Relaxed point defects in CsLaS2 (R-3m)

Each is one defect in a periodic cell, named by the atoms that it adds and removes. Nearby atoms may have rearranged, and its site needn't be the most stable one. Unless it was free, the lattice is the bulk crystal's, which may come from another functional.

P in place of one S atom (Cs12La12PS23, charge +1), relaxed in r2SCAN+rVV10:
48
Lattice="-8.6198 2.4883 -8.0312 -2.1549 -8.7091 -8.0312 -10.7748 1.2442 8.0312" pbc="T T T"
Cs -10.769 -6.217 -16.033
S -9.147 -5.28 -12.862
La -11.013 -3.371 -12.009
P -10.33 -5.963 -11.045
S -6.396 -6.297 -10.531
S -8.652 -2.39 -10.532
S -13.086 -2.403 -10.438
Cs -17.213 -5.01 -8.077
Cs -12.909 -4.954 -8.034
Cs -8.567 -4.945 -8.048
Cs -10.776 -1.22 -8.02
Cs -15.14 -1.275 -7.948
S -4.359 -7.366 -5.557
S -10.805 -3.738 -5.551
S -8.561 -0.09 -5.555
S -8.64 -7.486 -5.549
S -15.157 -3.725 -5.511
S -6.454 -3.726 -5.52
S -12.906 0.013 -5.538
La -10.708 1.286 -4.138
La -15.027 -6.219 -4.019
La -10.78 -6.222 -4.027
La -6.525 -6.222 -4.031
La -12.936 -2.476 -4.03
La -8.653 -2.54 -4.031
La -4.298 -2.483 -4.032
La -6.271 0.859 -3.977
La -15.076 1.232 -4.031
La -17.278 -2.51 -3.893
S -12.907 -4.954 -2.493
S -8.66 -5 -2.474
S -15.117 -1.262 -2.511
S -10.754 -1.186 -2.537
S -2.152 -1.242 -2.51
S -17.207 2.499 -2.495
S -12.871 2.479 -2.537
S -6.47 -1.422 -2.407
Cs -12.886 0.026 -0.081
Cs -15.098 -3.712 -0.02
Cs -10.791 -3.693 -0.047
Cs -17.229 -0.02 -0.02
Cs -8.59 0.008 -0.002
Cs -4.29 -0.013 0.011
S -12.912 -2.354 2.407
S -14.961 1.192 2.408
S -10.738 1.267 2.45
S -8.651 -2.554 2.521
La -10.745 -1.192 4.012

P in place of one S atom (Cs12La12PS23, charge +3), loosely relaxed in r2SCAN+rVV10:
48
Lattice="-8.6198 2.4883 -8.0312 -2.1549 -8.7091 -8.0312 -10.7748 1.2442 8.0312" pbc="T T T"
S -12.496 -5.064 -13.304
S -9.102 -5.021 -13.267
P -10.812 -5.681 -12.116
La -10.763 -2.952 -11.779
S -6.58 -6.281 -10.522
S -13.061 -2.355 -10.382
S -8.493 -2.333 -10.376
Cs -8.596 2.349 -8.077
Cs -17.198 -5.016 -8.041
Cs -4.288 -5.039 -7.99
Cs -10.786 -1.237 -7.953
Cs -8.606 -4.963 -7.943
Cs -12.979 -4.922 -7.949
Cs -15.188 -1.237 -7.947
S -8.537 -7.488 -5.494
S -10.797 -3.764 -5.503
S -6.429 -3.834 -5.48
S -15.175 -3.744 -5.467
S -8.6 -0.189 -5.526
S -12.978 -0.093 -5.542
La -10.881 0.918 -4.104
La -6.385 1.012 -4.077
La -15.087 -6.22 -3.955
La -10.742 -6.228 -3.996
La -12.969 -2.598 -3.969
La -8.625 -2.608 -3.986
La -4.37 -2.417 -3.999
La -15.077 1.219 -3.977
La -6.483 -6.234 -3.893
La -17.212 -2.47 -3.863
S -15.082 -1.298 -2.455
S -10.765 -1.329 -2.452
S -2.171 -1.28 -2.499
S -12.797 2.413 -2.548
S -17.167 2.503 -2.468
S -8.59 -5.054 -2.434
S -12.927 -5.037 -2.449
S -6.51 -1.238 -2.442
Cs -4.282 -0.036 0.005
Cs -12.906 0.079 -0.033
Cs -10.808 -3.806 0.054
Cs -8.63 -0.059 0.114
Cs -17.14 -0.039 0.05
S -12.927 -2.239 2.398
S -15.071 1.26 2.482
S -10.76 1.32 2.509
S -8.647 -2.537 2.576
La -10.69 -1.085 4.031

P in place of one S atom (Cs12La12PS23, charge +2, atomic moments summing to 0.5 μB), loosely relaxed in r2SCAN+rVV10:
48
Lattice="-8.6198 2.4883 -8.0312 -2.1549 -8.7091 -8.0312 -10.7748 1.2442 8.0312" pbc="T T T"
S -9.132 -5.272 -12.908
La -11.02 -3.283 -12.078
P -10.211 -5.895 -11.16
S -6.457 -6.307 -10.542
S -8.69 -2.437 -10.544
S -13.062 -2.405 -10.44
Cs -17.206 -5.007 -8.082
Cs -6.478 -1.268 -8.05
Cs -8.585 -4.956 -7.994
Cs -4.339 -4.975 -8.05
Cs -12.958 -4.935 -7.991
Cs -15.14 -1.275 -7.953
Cs -10.766 -1.212 -8.017
Cs -8.633 2.482 -8.024
S -8.632 -7.489 -5.537
S -4.312 -7.404 -5.496
S -15.162 -3.722 -5.491
S -10.803 -3.729 -5.54
S -6.457 -3.727 -5.526
S -12.925 0.003 -5.543
S -8.569 -0.031 -5.495
La -10.832 1.212 -4.151
La -15.018 -6.224 -4.012
La -10.774 -6.217 -4.017
La -6.522 -6.213 -4.021
La -12.946 -2.496 -4.015
La -8.644 -2.542 -4.021
La -4.303 -2.484 -4.026
La -6.197 0.808 -4.047
La -15.1 1.233 -4.015
La -17.239 -2.489 -3.874
S -12.913 -4.957 -2.486
S -8.647 -4.993 -2.472
S -15.119 -1.263 -2.492
S -10.758 -1.193 -2.543
S -2.159 -1.245 -2.511
S -17.214 2.496 -2.487
S -12.878 2.478 -2.543
S -6.462 -1.4 -2.409
Cs -10.785 -3.688 -0.052
Cs -12.872 0.034 -0.099
Cs -8.598 -0.044 0.041
Cs -4.278 -0.007 0.014
S -12.911 -2.301 2.374
S -14.913 1.167 2.374
S -8.652 -2.56 2.541
S -10.737 1.267 2.467
La -10.745 -1.182 4.019
